Relaxed structures: P-3m1 MgBr2(0001) on Fd-3m Ge(111)

1 cell of MgBr2(0001) on 1 of Ge(111), with [2-1-10] along [10-1]; the film is strained by +4.6% and +4.6% in the plane and −3.0% along its normal. The learned potential PET-MAD placed the film on the substrate, for up to three pairs of terminations. DFT then relaxed up to 6 Å on each side of the interface, with the rest of the substrate held and the rest of the film rigid, and the same atoms of each slab alone.

The interface (6 Br, 14 Ge, 1 H and 3 Mg atoms), relaxed in r2SCAN+rVV10:
24
Lattice="4.0008 0 0 -2.0004 3.4648 0 0 0 53.76" pbc="T T F"
H 2.011 1.156 6.928
Ge 2.009 1.157 8.47
Ge 0.008 2.312 9.249
Ge 0.007 2.311 11.694
Ge 0.007 0.001 12.516
Ge 0 0 14.965
Ge 2 1.155 15.782
Ge 2 1.155 18.232
Ge 0 2.31 19.048
Ge 0 2.31 21.498
Ge 0 0 22.315
Ge -1.993 3.461 24.774
Ge 2.005 1.153 25.573
Ge 1.985 1.169 28.047
Ge -0.022 2.328 28.792
Br 3.965 0.029 31.772
Mg 1.965 1.184 33.209
Br -0.035 2.338 34.647
Br 3.983 0.022 37.864
Mg 1.983 1.177 39.297
Br -0.018 2.332 40.731
Br 3.976 0.019 43.968
Mg 1.973 1.173 45.401
Br -0.025 2.33 46.843

The strained slab of P-3m1 MgBr2(0001) alone (6 Br and 3 Mg atoms), relaxed in r2SCAN+rVV10:
9
Lattice="4.0008 0 0 -2.0004 3.4648 0 0 0 28.8" pbc="T T F"
Br 3.983 0.02 6.862
Mg 1.981 1.177 8.305
Br -0.019 2.329 9.738
Br 3.988 0.02 12.959
Mg 1.988 1.175 14.392
Br -0.013 2.33 15.826
Br 3.981 0.018 19.063
Mg 1.977 1.171 20.496
Br -0.02 2.328 21.938
